Relaxed structures from a DFT study of Ag at the Σ17 (530)[001] symmetric tilt grain boundary in bcc Mo

They can include metastable forms and reference structures, such as a clean host or a free molecule. Learned potentials proposed many of the starting structures, and made any amorphous part.

A periodic cell (AgMo143), relaxed in r2SCAN with the first 24 atoms held:
144
Lattice="9.4523 0 0 4.7262 9.186 0 0 0 26.3686" pbc="T T T"
Mo 3.284 4.9 0.523
Mo 6.435 4.9 0.523
Mo 9.585 4.9 0.523
Mo 4.811 7.105 0.649
Mo 7.962 7.105 0.649
Mo 11.112 7.105 0.649
Mo 2.116 0.154 1.606
Mo 5.267 0.154 1.606
Mo 8.418 0.154 1.606
Mo 3.649 2.293 1.946
Mo 6.8 2.293 1.946
Mo 9.951 2.293 1.946
Mo 6.012 6.886 24.422
Mo 9.163 6.886 24.422
Mo 12.314 6.886 24.422
Mo 4.479 4.747 24.763
Mo 7.63 4.747 24.763
Mo 10.781 4.747 24.763
Mo 2.448 2.512 25.72
Mo 5.598 2.512 25.72
Mo 8.749 2.512 25.72
Mo 0.921 0.307 25.845
Mo 4.072 0.307 25.845
Mo 7.223 0.307 25.845
Mo 5.05 4.436 2.581
Mo 8.202 4.434 2.581
Mo 11.352 4.434 2.579
Mo 3.486 6.628 3.04
Mo 6.638 6.628 3.041
Mo 9.788 6.629 3.038
Mo 5.149 8.742 3.638
Mo 8.3 8.745 3.642
Mo 11.45 8.745 3.642
Mo 1.994 1.759 4.177
Mo 5.145 1.758 4.176
Mo 8.298 1.758 4.176
Mo 3.545 3.899 4.7
Mo 6.695 3.898 4.699
Mo 9.847 3.902 4.699
Mo 5.117 6.059 5.235
Mo 8.268 6.059 5.233
Mo 11.419 6.057 5.231
Mo 6.705 8.211 5.786
Mo 9.856 8.208 5.788
Mo 13.006 8.207 5.788
Mo 3.557 1.185 6.318
Mo 6.707 1.188 6.312
Mo 9.857 1.186 6.308
Mo 1.97 3.345 6.873
Mo 5.12 3.345 6.872
Mo 8.272 3.347 6.868
Mo 3.547 5.503 7.396
Mo 6.699 5.504 7.389
Mo 9.851 5.507 7.4
Mo 8.29 7.648 7.94
Mo 11.438 7.648 7.934
Mo 5.136 7.651 7.946
Mo 1.984 0.633 8.481
Mo 5.145 0.632 8.487
Mo 8.3 0.639 8.466
Mo 3.532 2.765 9.019
Mo 6.673 2.778 9.013
Mo 9.83 2.768 9.017
Mo 5.094 4.969 9.541
Mo 8.246 4.972 9.534
Mo 11.394 4.974 9.542
Mo 6.761 7.081 10.138
Mo 13.064 7.099 10.139
Mo 9.924 7.098 10.164
Mo 6.83 0.095 10.518
Mo 0.499 0.076 10.594
Mo 3.629 0.076 10.551
Mo 1.841 2.233 11.274
Mo 4.988 2.212 11.3
Mo 8.148 2.221 11.264
Mo 3.393 4.367 11.561
Mo 6.525 4.369 11.572
Mo 9.666 4.376 11.577
Mo 8.543 6.553 12.487
Mo 5.474 6.629 12.586
Ag 10.234 8.746 12.646
Mo 7.025 8.845 12.65
Mo 13.33 8.81 12.654
Mo 11.872 6.509 12.789
Mo 4.539 4.287 13.723
Mo 7.69 4.279 13.724
Mo 10.85 4.27 13.713
Mo 9.264 2.109 13.925
Mo 2.942 2.115 13.959
Mo 6.113 2.124 13.951
Mo 5.763 9.086 14.754
Mo 8.888 9.104 14.794
Mo 12.099 9.105 14.795
Mo 7.396 6.954 15.135
Mo 10.535 6.951 15.131
Mo 4.247 6.934 15.155
Mo 2.797 4.806 15.765
Mo 5.95 4.8 15.765
Mo 9.101 4.797 15.767
Mo 4.369 2.611 16.258
Mo 7.513 2.597 16.25
Mo 10.665 2.593 16.252
Mo 2.723 0.466 16.826
Mo 5.865 0.46 16.814
Mo 9.033 0.464 16.83
Mo 5.882 7.46 17.357
Mo 9.032 7.459 17.36
Mo 12.181 7.462 17.362
Mo 4.328 5.312 17.895
Mo 7.48 5.311 17.887
Mo 10.629 5.313 17.884
Mo 2.755 3.145 18.425
Mo 5.906 3.143 18.424
Mo 9.056 3.144 18.426
Mo 1.171 0.985 18.984
Mo 4.321 0.985 18.977
Mo 7.469 0.985 18.975
Mo 4.322 8.008 19.506
Mo 7.474 8.005 19.501
Mo 10.622 8.005 19.503
Mo 5.905 5.841 20.057
Mo 9.057 5.842 20.057
Mo 12.207 5.844 20.057
Mo 4.33 3.671 20.584
Mo 7.481 3.672 20.583
Mo 10.631 3.676 20.583
Mo 2.746 1.515 21.136
Mo 5.898 1.515 21.139
Mo 9.048 1.515 21.138
Mo 5.899 8.535 21.675
Mo 9.049 8.537 21.671
Mo 12.2 8.537 21.673
Mo 4.354 6.386 22.196
Mo 7.506 6.387 22.197
Mo 10.657 6.387 22.198
Mo 2.785 4.183 22.722
Mo 5.936 4.183 22.723
Mo 9.086 4.183 22.722
Mo 1.116 2.058 23.33
Mo 4.267 2.058 23.331
Mo 7.418 2.059 23.332
Mo 7.411 9.048 23.788
Mo 10.562 9.048 23.789
Mo 13.713 9.048 23.788

A periodic cell (AgMo143), relaxed in r2SCAN with the first 24 atoms held:
144
Lattice="9.4523 0 0 4.7262 9.186 0 0 0 26.3686" pbc="T T T"
Mo 3.284 4.9 0.523
Mo 6.435 4.9 0.523
Mo 9.585 4.9 0.523
Mo 4.811 7.105 0.649
Mo 7.962 7.105 0.649
Mo 11.112 7.105 0.649
Mo 2.116 0.154 1.606
Mo 5.267 0.154 1.606
Mo 8.418 0.154 1.606
Mo 3.649 2.293 1.946
Mo 6.8 2.293 1.946
Mo 9.951 2.293 1.946
Mo 6.012 6.886 24.422
Mo 9.163 6.886 24.422
Mo 12.314 6.886 24.422
Mo 4.479 4.747 24.763
Mo 7.63 4.747 24.763
Mo 10.781 4.747 24.763
Mo 2.448 2.512 25.72
Mo 5.598 2.512 25.72
Mo 8.749 2.512 25.72
Mo 0.921 0.307 25.845
Mo 4.072 0.307 25.845
Mo 7.223 0.307 25.845
Mo 5.05 4.439 2.579
Mo 8.199 4.437 2.58
Mo 11.351 4.44 2.581
Mo 3.486 6.634 3.039
Mo 6.638 6.636 3.038
Mo 9.788 6.632 3.038
Mo 5.146 8.751 3.643
Mo 8.298 8.75 3.641
Mo 11.448 8.75 3.642
Mo 1.991 1.764 4.175
Mo 5.144 1.767 4.176
Mo 8.294 1.765 4.179
Mo 3.54 3.908 4.7
Mo 6.693 3.908 4.695
Mo 9.844 3.908 4.703
Mo 5.114 6.064 5.228
Mo 8.263 6.065 5.231
Mo 11.415 6.069 5.234
Mo 6.699 8.223 5.79
Mo 9.851 8.218 5.783
Mo 13.001 8.218 5.785
Mo 3.549 1.199 6.311
Mo 6.7 1.198 6.315
Mo 9.851 1.199 6.314
Mo 1.965 3.359 6.869
Mo 5.117 3.357 6.87
Mo 8.265 3.357 6.87
Mo 3.54 5.52 7.395
Mo 6.693 5.513 7.386
Mo 9.844 5.517 7.395
Mo 5.132 7.665 7.923
Mo 8.28 7.664 7.93
Mo 11.433 7.67 7.948
Mo 5.131 0.647 8.474
Mo 8.278 0.648 8.478
Mo 1.981 0.663 8.48
Mo 3.537 2.796 9.023
Mo 6.674 2.785 9.018
Mo 9.813 2.787 9.025
Mo 5.088 5 9.533
Mo 8.236 4.998 9.54
Mo 11.38 4.977 9.536
Mo 6.755 7.098 10.121
Mo 9.918 7.117 10.131
Mo 13.06 7.116 10.136
Mo 0.474 0.042 10.548
Mo 3.642 0.081 10.557
Mo 6.78 0.124 10.586
Mo 4.975 2.277 11.247
Mo 8.186 2.267 11.265
Ag 1.867 2.206 11.495
Mo 6.534 4.403 11.564
Mo 3.402 4.484 11.568
Mo 9.658 4.463 11.572
Mo 8.586 6.673 12.536
Mo 11.739 6.702 12.537
Mo 5.474 6.66 12.624
Mo 13.323 8.878 12.643
Mo 7.001 8.819 12.654
Mo 10.147 8.876 12.653
Mo 4.548 4.246 13.69
Mo 7.711 4.294 13.703
Mo 10.891 4.29 13.71
Mo 6.148 2.105 13.899
Mo 9.26 2.118 13.954
Mo 2.965 2.053 14.102
Mo 5.775 9.084 14.763
Mo 8.925 9.056 14.792
Mo 12.078 9.06 14.765
Mo 4.236 6.912 15.124
Mo 7.385 6.91 15.133
Mo 10.541 6.907 15.123
Mo 2.814 4.78 15.777
Mo 5.957 4.771 15.75
Mo 9.118 4.773 15.762
Mo 7.527 2.576 16.241
Mo 4.386 2.575 16.258
Mo 10.686 2.578 16.264
Mo 5.886 0.44 16.83
Mo 9.035 0.44 16.824
Mo 2.729 0.431 16.85
Mo 5.885 7.439 17.353
Mo 9.035 7.432 17.363
Mo 12.186 7.44 17.359
Mo 4.337 5.289 17.887
Mo 7.486 5.288 17.883
Mo 10.636 5.289 17.887
Mo 2.763 3.122 18.431
Mo 5.917 3.124 18.428
Mo 9.065 3.123 18.425
Mo 1.176 0.964 18.985
Mo 4.329 0.965 18.98
Mo 7.48 0.965 18.98
Mo 4.327 7.987 19.502
Mo 7.479 7.983 19.508
Mo 10.63 7.985 19.5
Mo 5.911 5.828 20.054
Mo 9.061 5.825 20.056
Mo 12.213 5.827 20.057
Mo 4.336 3.658 20.585
Mo 7.485 3.658 20.581
Mo 10.635 3.659 20.585
Mo 2.751 1.501 21.138
Mo 5.901 1.5 21.139
Mo 9.051 1.501 21.138
Mo 5.901 8.523 21.675
Mo 9.052 8.524 21.674
Mo 12.203 8.524 21.673
Mo 4.358 6.376 22.195
Mo 7.508 6.375 22.196
Mo 10.66 6.378 22.196
Mo 2.787 4.175 22.724
Mo 5.937 4.176 22.723
Mo 9.088 4.175 22.725
Mo 1.119 2.052 23.332
Mo 4.27 2.052 23.332
Mo 7.42 2.052 23.33
Mo 7.414 9.041 23.789
Mo 10.565 9.041 23.789
Mo 13.715 9.041 23.789

A periodic cell (AgMo143), relaxed in r2SCAN with the first 24 atoms held:
144
Lattice="9.4523 0 0 4.7262 9.186 0 0 0 26.3686" pbc="T T T"
Mo 3.284 4.9 0.523
Mo 6.435 4.9 0.523
Mo 9.585 4.9 0.523
Mo 4.811 7.105 0.649
Mo 7.962 7.105 0.649
Mo 11.112 7.105 0.649
Mo 2.116 0.154 1.606
Mo 5.267 0.154 1.606
Mo 8.418 0.154 1.606
Mo 3.649 2.293 1.946
Mo 6.8 2.293 1.946
Mo 9.951 2.293 1.946
Mo 6.012 6.886 24.422
Mo 9.163 6.886 24.422
Mo 12.314 6.886 24.422
Mo 4.479 4.747 24.763
Mo 7.63 4.747 24.763
Mo 10.781 4.747 24.763
Mo 2.448 2.512 25.72
Mo 5.598 2.512 25.72
Mo 8.749 2.512 25.72
Mo 0.921 0.307 25.845
Mo 4.072 0.307 25.845
Mo 7.223 0.307 25.845
Mo 5.046 4.452 2.579
Mo 8.197 4.454 2.578
Mo 11.347 4.453 2.579
Mo 3.481 6.648 3.037
Mo 6.629 6.65 3.038
Mo 9.781 6.649 3.04
Mo 5.145 8.771 3.645
Mo 8.296 8.771 3.645
Mo 11.447 8.771 3.644
Mo 1.99 1.788 4.171
Mo 5.141 1.788 4.171
Mo 8.29 1.79 4.172
Mo 3.539 3.937 4.697
Mo 6.69 3.937 4.696
Mo 9.841 3.936 4.696
Mo 5.111 6.1 5.23
Mo 8.263 6.097 5.228
Mo 11.414 6.1 5.23
Mo 6.7 8.255 5.786
Mo 9.847 8.257 5.788
Mo 12.999 8.254 5.779
Mo 3.549 1.24 6.312
Mo 6.7 1.24 6.311
Mo 9.849 1.237 6.31
Mo 1.963 3.4 6.864
Mo 5.113 3.398 6.864
Mo 8.263 3.401 6.866
Mo 3.538 5.561 7.392
Mo 6.689 5.561 7.388
Mo 9.841 5.562 7.384
Mo 5.123 7.721 7.94
Mo 8.275 7.721 7.935
Mo 11.429 7.721 7.932
Mo 1.972 0.707 8.477
Mo 5.121 0.705 8.48
Mo 8.273 0.698 8.469
Mo 3.522 2.856 9.022
Mo 6.673 2.853 9.012
Mo 9.823 2.857 9.005
Mo 5.099 5.038 9.543
Mo 8.245 5.048 9.533
Mo 11.4 5.042 9.539
Mo 6.726 7.182 10.111
Mo 9.913 7.167 10.113
Mo 13.044 7.167 10.117
Mo 0.45 0.2 10.58
Mo 3.612 0.171 10.583
Mo 6.759 0.194 10.583
Mo 1.873 2.344 11.233
Mo 8.179 2.322 11.218
Mo 5.015 2.338 11.25
Mo 3.412 4.507 11.61
Mo 6.554 4.481 11.61
Mo 9.698 4.461 11.592
Mo 5.337 6.739 12.399
Mo 11.578 6.718 12.413
Ag 8.424 6.709 12.578
Mo 10.112 8.941 12.637
Mo 13.224 8.869 12.626
Mo 6.883 8.995 12.634
Mo 7.848 4.199 13.728
Mo 10.951 4.249 13.704
Mo 4.668 4.28 13.724
Mo 3.074 2.094 13.838
Mo 6.226 2.099 13.834
Mo 9.371 2.057 13.85
Mo 5.749 8.963 14.777
Mo 8.882 8.999 14.786
Mo 12.043 9.004 14.774
Mo 4.2 6.845 15.097
Mo 10.522 6.848 15.105
Mo 7.363 6.816 15.21
Mo 2.835 4.693 15.787
Mo 5.988 4.691 15.819
Mo 9.144 4.693 15.802
Mo 4.399 2.511 16.23
Mo 7.549 2.504 16.243
Mo 10.7 2.502 16.234
Mo 2.72 0.395 16.83
Mo 5.869 0.388 16.82
Mo 9.025 0.384 16.82
Mo 12.184 7.38 17.346
Mo 5.879 7.378 17.364
Mo 9.028 7.373 17.356
Mo 4.339 5.236 17.894
Mo 7.495 5.227 17.915
Mo 10.646 5.234 17.893
Mo 2.769 3.07 18.434
Mo 5.919 3.064 18.44
Mo 9.071 3.066 18.432
Mo 1.18 0.918 18.976
Mo 4.331 0.918 18.973
Mo 7.482 0.916 18.976
Mo 4.329 7.945 19.501
Mo 7.482 7.946 19.502
Mo 10.632 7.945 19.497
Mo 5.912 5.788 20.061
Mo 9.065 5.787 20.062
Mo 12.214 5.789 20.059
Mo 4.336 3.621 20.584
Mo 7.487 3.618 20.59
Mo 10.639 3.622 20.586
Mo 2.751 1.47 21.137
Mo 5.902 1.468 21.139
Mo 9.053 1.471 21.137
Mo 5.903 8.498 21.674
Mo 9.056 8.498 21.672
Mo 12.206 8.496 21.67
Mo 4.358 6.354 22.196
Mo 7.509 6.354 22.195
Mo 10.66 6.354 22.194
Mo 2.788 4.154 22.728
Mo 5.939 4.154 22.729
Mo 9.09 4.154 22.729
Mo 1.123 2.037 23.332
Mo 4.274 2.037 23.333
Mo 7.424 2.035 23.333
Mo 7.417 9.028 23.789
Mo 10.568 9.027 23.79
Mo 13.718 9.029 23.788

A periodic cell (AgMo143), relaxed in r2SCAN with the first 24 atoms held:
144
Lattice="9.4523 0 0 4.7262 9.186 0 0 0 26.3686" pbc="T T T"
Mo 3.284 4.9 0.523
Mo 6.435 4.9 0.523
Mo 9.585 4.9 0.523
Mo 4.811 7.105 0.649
Mo 7.962 7.105 0.649
Mo 11.112 7.105 0.649
Mo 2.116 0.154 1.606
Mo 5.267 0.154 1.606
Mo 8.418 0.154 1.606
Mo 3.649 2.293 1.946
Mo 6.8 2.293 1.946
Mo 9.951 2.293 1.946
Mo 6.012 6.886 24.422
Mo 9.163 6.886 24.422
Mo 12.314 6.886 24.422
Mo 4.479 4.747 24.763
Mo 7.63 4.747 24.763
Mo 10.781 4.747 24.763
Mo 2.448 2.512 25.72
Mo 5.598 2.512 25.72
Mo 8.749 2.512 25.72
Mo 0.921 0.307 25.845
Mo 4.072 0.307 25.845
Mo 7.223 0.307 25.845
Mo 5.049 4.438 2.58
Mo 8.2 4.438 2.579
Mo 11.351 4.437 2.581
Mo 3.487 6.633 3.044
Mo 6.635 6.635 3.041
Mo 9.788 6.631 3.038
Mo 5.146 8.746 3.638
Mo 8.3 8.749 3.647
Mo 11.447 8.747 3.645
Mo 1.992 1.755 4.174
Mo 5.144 1.761 4.179
Mo 8.294 1.758 4.173
Mo 3.544 3.902 4.694
Mo 6.694 3.901 4.694
Mo 9.844 3.906 4.704
Mo 5.112 6.065 5.237
Mo 8.264 6.066 5.23
Mo 11.415 6.065 5.231
Mo 6.702 8.214 5.79
Mo 9.854 8.212 5.787
Mo 13.004 8.216 5.79
Mo 3.556 1.193 6.315
Mo 6.706 1.189 6.317
Mo 9.854 1.185 6.314
Mo 1.967 3.344 6.851
Mo 5.117 3.346 6.872
Mo 8.269 3.343 6.851
Mo 3.549 5.51 7.385
Mo 6.693 5.51 7.383
Mo 9.848 5.529 7.401
Mo 8.274 7.671 7.949
Mo 11.455 7.667 7.945
Mo 5.134 7.667 7.952
Mo 5.136 0.62 8.496
Mo 8.28 0.649 8.488
Mo 1.977 0.651 8.482
Mo 3.529 2.785 9.007
Mo 6.666 2.787 9.005
Mo 9.825 2.771 8.994
Mo 8.217 4.941 9.479
Mo 11.412 4.929 9.482
Mo 5.094 5.005 9.531
Mo 6.787 7.107 10.149
Mo 13.041 7.106 10.154
Ag 9.908 7.051 10.369
Mo 0.491 0.105 10.594
Mo 3.625 0.156 10.6
Mo 6.811 0.159 10.618
Mo 5.008 2.292 11.24
Mo 8.166 2.285 11.249
Mo 1.835 2.28 11.263
Mo 3.38 4.426 11.549
Mo 9.688 4.413 11.533
Mo 6.539 4.429 11.568
Mo 5.497 6.676 12.55
Mo 7.014 8.847 12.637
Mo 10.115 8.826 12.664
Mo 13.286 8.857 12.651
Mo 11.863 6.626 12.794
Mo 8.716 6.527 12.961
Mo 4.561 4.302 13.696
Mo 7.706 4.262 13.724
Mo 10.848 4.303 13.689
Mo 6.17 2.072 13.847
Mo 9.342 2.095 13.85
Mo 3.037 2.11 13.862
Mo 5.789 9.068 14.771
Mo 8.938 9.099 14.798
Mo 12.082 9.081 14.791
Mo 4.245 6.929 15.144
Mo 7.378 6.933 15.166
Mo 10.544 6.933 15.185
Mo 2.809 4.778 15.745
Mo 5.958 4.767 15.767
Mo 9.113 4.771 15.763
Mo 4.379 2.589 16.233
Mo 7.531 2.573 16.242
Mo 10.681 2.589 16.227
Mo 2.731 0.457 16.833
Mo 5.885 0.455 16.838
Mo 9.036 0.455 16.824
Mo 5.884 7.442 17.369
Mo 9.036 7.446 17.372
Mo 12.193 7.444 17.369
Mo 4.333 5.294 17.887
Mo 7.485 5.294 17.888
Mo 10.639 5.292 17.89
Mo 2.76 3.134 18.42
Mo 5.911 3.129 18.424
Mo 9.063 3.13 18.424
Mo 1.177 0.978 18.978
Mo 4.328 0.976 18.98
Mo 7.481 0.974 18.981
Mo 4.329 7.994 19.502
Mo 7.476 7.994 19.508
Mo 10.631 7.994 19.509
Mo 5.91 5.828 20.061
Mo 9.062 5.83 20.058
Mo 12.212 5.829 20.057
Mo 4.333 3.664 20.583
Mo 7.485 3.664 20.583
Mo 10.635 3.663 20.584
Mo 2.749 1.508 21.136
Mo 5.9 1.508 21.138
Mo 9.051 1.506 21.135
Mo 5.902 8.531 21.672
Mo 9.053 8.53 21.673
Mo 12.204 8.529 21.674
Mo 4.359 6.382 22.196
Mo 7.509 6.381 22.198
Mo 10.66 6.38 22.198
Mo 2.788 4.178 22.723
Mo 5.938 4.178 22.725
Mo 9.089 4.178 22.723
Mo 1.122 2.055 23.332
Mo 4.273 2.055 23.331
Mo 7.423 2.056 23.332
Mo 7.413 9.044 23.788
Mo 10.564 9.045 23.789
Mo 13.715 9.045 23.788

A periodic cell (AgMo143), relaxed in r2SCAN with the first 24 atoms held:
144
Lattice="9.4523 0 0 4.7262 9.186 0 0 0 26.3686" pbc="T T T"
Mo 3.284 4.9 0.523
Mo 6.435 4.9 0.523
Mo 9.585 4.9 0.523
Mo 4.811 7.105 0.649
Mo 7.962 7.105 0.649
Mo 11.112 7.105 0.649
Mo 2.116 0.154 1.606
Mo 5.267 0.154 1.606
Mo 8.418 0.154 1.606
Mo 3.649 2.293 1.946
Mo 6.8 2.293 1.946
Mo 9.951 2.293 1.946
Mo 6.012 6.886 24.422
Mo 9.163 6.886 24.422
Mo 12.314 6.886 24.422
Mo 4.479 4.747 24.763
Mo 7.63 4.747 24.763
Mo 10.781 4.747 24.763
Mo 2.448 2.512 25.72
Mo 5.598 2.512 25.72
Mo 8.749 2.512 25.72
Mo 0.921 0.307 25.845
Mo 4.072 0.307 25.845
Mo 7.223 0.307 25.845
Mo 5.049 4.429 2.575
Mo 8.2 4.433 2.582
Mo 11.351 4.434 2.581
Mo 3.487 6.626 3.04
Mo 6.634 6.626 3.038
Mo 9.787 6.627 3.039
Mo 5.145 8.745 3.643
Mo 8.296 8.74 3.64
Mo 11.448 8.739 3.641
Mo 1.987 1.752 4.178
Mo 5.139 1.752 4.179
Mo 8.291 1.751 4.176
Mo 3.539 3.895 4.7
Mo 6.691 3.893 4.699
Mo 9.842 3.89 4.697
Mo 5.11 6.053 5.224
Mo 8.261 6.053 5.232
Mo 11.412 6.051 5.236
Mo 6.699 8.203 5.784
Mo 9.85 8.202 5.791
Mo 13 8.203 5.789
Mo 3.551 1.18 6.31
Mo 6.702 1.178 6.314
Mo 9.852 1.186 6.328
Mo 1.958 3.329 6.872
Mo 5.112 3.332 6.872
Mo 8.264 3.327 6.866
Mo 3.546 5.497 7.388
Mo 6.681 5.498 7.378
Mo 9.841 5.489 7.387
Mo 5.13 7.643 7.937
Mo 11.43 7.645 7.941
Mo 8.286 7.651 7.933
Mo 1.982 0.623 8.481
Mo 5.135 0.625 8.485
Mo 8.281 0.626 8.486
Mo 3.522 2.755 9.019
Mo 6.668 2.757 9.023
Mo 9.812 2.783 9.07
Mo 5.075 4.955 9.538
Mo 8.188 4.978 9.459
Mo 11.414 4.965 9.489
Mo 6.77 7.061 10.141
Mo 9.919 7.055 10.144
Mo 13.07 7.066 10.157
Mo 3.659 0.043 10.573
Mo 0.501 0.055 10.568
Mo 6.792 0.057 10.576
Mo 1.841 2.157 11.292
Mo 4.975 2.238 11.287
Mo 8.104 2.199 11.305
Ag 9.681 4.461 11.526
Mo 3.354 4.372 11.58
Mo 6.508 4.38 11.57
Mo 5.491 6.668 12.565
Mo 11.85 6.662 12.697
Mo 7.056 8.827 12.651
Mo 10.175 8.838 12.669
Mo 13.355 8.847 12.658
Mo 8.672 6.699 12.792
Mo 4.553 4.319 13.706
Mo 7.688 4.297 13.722
Mo 10.868 4.255 13.77
Mo 6.103 2.143 13.947
Mo 2.943 2.159 13.949
Mo 9.24 2.131 13.987
Mo 5.795 9.115 14.763
Mo 8.942 9.136 14.783
Mo 12.092 9.125 14.77
Mo 4.253 6.951 15.143
Mo 7.402 6.963 15.144
Mo 10.551 6.963 15.146
Mo 9.12 4.812 15.749
Mo 2.812 4.808 15.758
Mo 5.957 4.811 15.769
Mo 4.381 2.616 16.256
Mo 7.529 2.609 16.263
Mo 10.677 2.605 16.272
Mo 2.738 0.477 16.834
Mo 5.892 0.477 16.834
Mo 9.041 0.474 16.831
Mo 5.888 7.474 17.362
Mo 9.042 7.473 17.362
Mo 12.193 7.47 17.358
Mo 4.339 5.325 17.896
Mo 7.493 5.321 17.884
Mo 10.639 5.322 17.887
Mo 2.766 3.157 18.428
Mo 5.917 3.155 18.43
Mo 9.065 3.154 18.426
Mo 1.178 0.991 18.986
Mo 4.33 0.993 18.984
Mo 7.48 0.993 18.983
Mo 4.331 8.015 19.505
Mo 7.48 8.01 19.505
Mo 10.633 8.012 19.507
Mo 5.911 5.849 20.056
Mo 9.063 5.85 20.059
Mo 12.214 5.851 20.058
Mo 4.336 3.679 20.586
Mo 7.486 3.681 20.585
Mo 10.638 3.68 20.585
Mo 2.753 1.52 21.139
Mo 5.903 1.521 21.141
Mo 9.055 1.521 21.139
Mo 5.904 8.54 21.674
Mo 9.054 8.542 21.675
Mo 12.205 8.542 21.675
Mo 4.362 6.391 22.197
Mo 7.513 6.392 22.2
Mo 10.662 6.39 22.198
Mo 2.788 4.188 22.722
Mo 5.939 4.189 22.722
Mo 9.089 4.188 22.724
Mo 1.119 2.062 23.333
Mo 4.27 2.062 23.334
Mo 7.421 2.062 23.334
Mo 10.564 9.05 23.789
Mo 13.715 9.05 23.788
Mo 7.413 9.05 23.789

A periodic cell (AgMo143), relaxed in r2SCAN with the first 24 atoms held:
144
Lattice="9.4523 0 0 4.7262 9.186 0 0 0 26.3686" pbc="T T T"
Mo 3.284 4.9 0.523
Mo 6.435 4.9 0.523
Mo 9.585 4.9 0.523
Mo 4.811 7.105 0.649
Mo 7.962 7.105 0.649
Mo 11.112 7.105 0.649
Mo 2.116 0.154 1.606
Mo 5.267 0.154 1.606
Mo 8.418 0.154 1.606
Mo 3.649 2.293 1.946
Mo 6.8 2.293 1.946
Mo 9.951 2.293 1.946
Mo 6.012 6.886 24.422
Mo 9.163 6.886 24.422
Mo 12.314 6.886 24.422
Mo 4.479 4.747 24.763
Mo 7.63 4.747 24.763
Mo 10.781 4.747 24.763
Mo 2.448 2.512 25.72
Mo 5.598 2.512 25.72
Mo 8.749 2.512 25.72
Mo 0.921 0.307 25.845
Mo 4.072 0.307 25.845
Mo 7.223 0.307 25.845
Mo 5.051 4.439 2.582
Mo 8.201 4.433 2.58
Mo 11.353 4.433 2.581
Mo 3.486 6.626 3.039
Mo 6.636 6.625 3.039
Mo 9.787 6.627 3.04
Mo 5.149 8.739 3.64
Mo 8.299 8.741 3.641
Mo 11.452 8.742 3.641
Mo 1.994 1.755 4.176
Mo 5.145 1.757 4.171
Mo 8.298 1.755 4.181
Mo 3.543 3.898 4.7
Mo 6.695 3.895 4.697
Mo 9.846 3.898 4.703
Mo 5.117 6.059 5.25
Mo 8.268 6.054 5.234
Mo 11.42 6.055 5.233
Mo 6.701 8.197 5.781
Mo 9.853 8.201 5.792
Mo 13.005 8.199 5.784
Mo 3.563 1.187 6.299
Mo 6.699 1.186 6.304
Mo 9.86 1.182 6.308
Mo 5.121 3.338 6.875
Mo 8.273 3.344 6.875
Mo 1.968 3.35 6.868
Mo 3.546 5.498 7.398
Mo 6.699 5.496 7.395
Mo 9.847 5.492 7.407
Mo 8.288 7.646 7.937
Mo 11.436 7.643 7.942
Mo 5.138 7.669 7.978
Mo 8.246 0.64 8.429
Mo 2.039 0.658 8.399
Mo 5.139 0.628 8.483
Mo 9.82 2.726 9.049
Mo 3.518 2.767 9.022
Mo 6.667 2.77 9.029
Mo 11.385 4.94 9.544
Mo 5.088 4.96 9.543
Mo 8.245 4.958 9.54
Mo 6.792 7.044 10.141
Mo 13.039 7.029 10.149
Mo 9.925 7.085 10.149
Ag 0.491 0.12 10.496
Mo 3.635 0.082 10.562
Mo 6.805 0.075 10.577
Mo 4.975 2.248 11.274
Mo 8.094 2.272 11.326
Mo 1.838 2.287 11.42
Mo 3.375 4.392 11.594
Mo 6.518 4.391 11.599
Mo 9.681 4.386 11.596
Mo 5.45 6.659 12.501
Mo 8.619 6.668 12.572
Mo 11.787 6.689 12.642
Mo 10.169 8.857 12.641
Mo 7.082 8.811 12.66
Mo 13.299 8.825 12.688
Mo 4.567 4.314 13.729
Mo 7.713 4.319 13.733
Mo 10.858 4.322 13.736
Mo 6.124 2.127 13.933
Mo 9.259 2.146 13.941
Mo 2.979 2.163 13.933
Mo 5.769 9.096 14.726
Mo 8.932 9.103 14.762
Mo 12.064 9.1 14.762
Mo 4.25 6.942 15.142
Mo 7.394 6.938 15.133
Mo 10.538 6.941 15.141
Mo 2.817 4.805 15.779
Mo 5.968 4.798 15.783
Mo 9.115 4.798 15.786
Mo 4.381 2.599 16.253
Mo 7.53 2.593 16.255
Mo 10.685 2.597 16.25
Mo 2.731 0.465 16.817
Mo 5.885 0.469 16.832
Mo 9.043 0.465 16.814
Mo 5.885 7.466 17.349
Mo 9.035 7.467 17.361
Mo 12.187 7.468 17.359
Mo 4.338 5.312 17.893
Mo 7.488 5.311 17.892
Mo 10.639 5.311 17.893
Mo 2.764 3.14 18.425
Mo 5.914 3.143 18.428
Mo 9.066 3.138 18.429
Mo 1.179 0.983 18.979
Mo 4.329 0.983 18.979
Mo 7.48 0.983 18.979
Mo 4.328 8.006 19.5
Mo 7.478 8.004 19.5
Mo 10.629 8.004 19.504
Mo 5.911 5.845 20.056
Mo 9.063 5.843 20.058
Mo 12.213 5.844 20.056
Mo 4.334 3.672 20.584
Mo 7.485 3.672 20.583
Mo 10.636 3.672 20.583
Mo 2.749 1.514 21.137
Mo 5.9 1.514 21.138
Mo 9.052 1.513 21.137
Mo 5.902 8.537 21.673
Mo 9.053 8.537 21.672
Mo 12.204 8.537 21.672
Mo 4.359 6.387 22.196
Mo 7.51 6.387 22.197
Mo 10.66 6.386 22.197
Mo 2.787 4.185 22.722
Mo 5.937 4.184 22.722
Mo 9.088 4.184 22.723
Mo 1.12 2.059 23.331
Mo 4.269 2.058 23.332
Mo 7.42 2.059 23.332
Mo 7.414 9.047 23.788
Mo 10.565 9.047 23.788
Mo 13.716 9.047 23.788
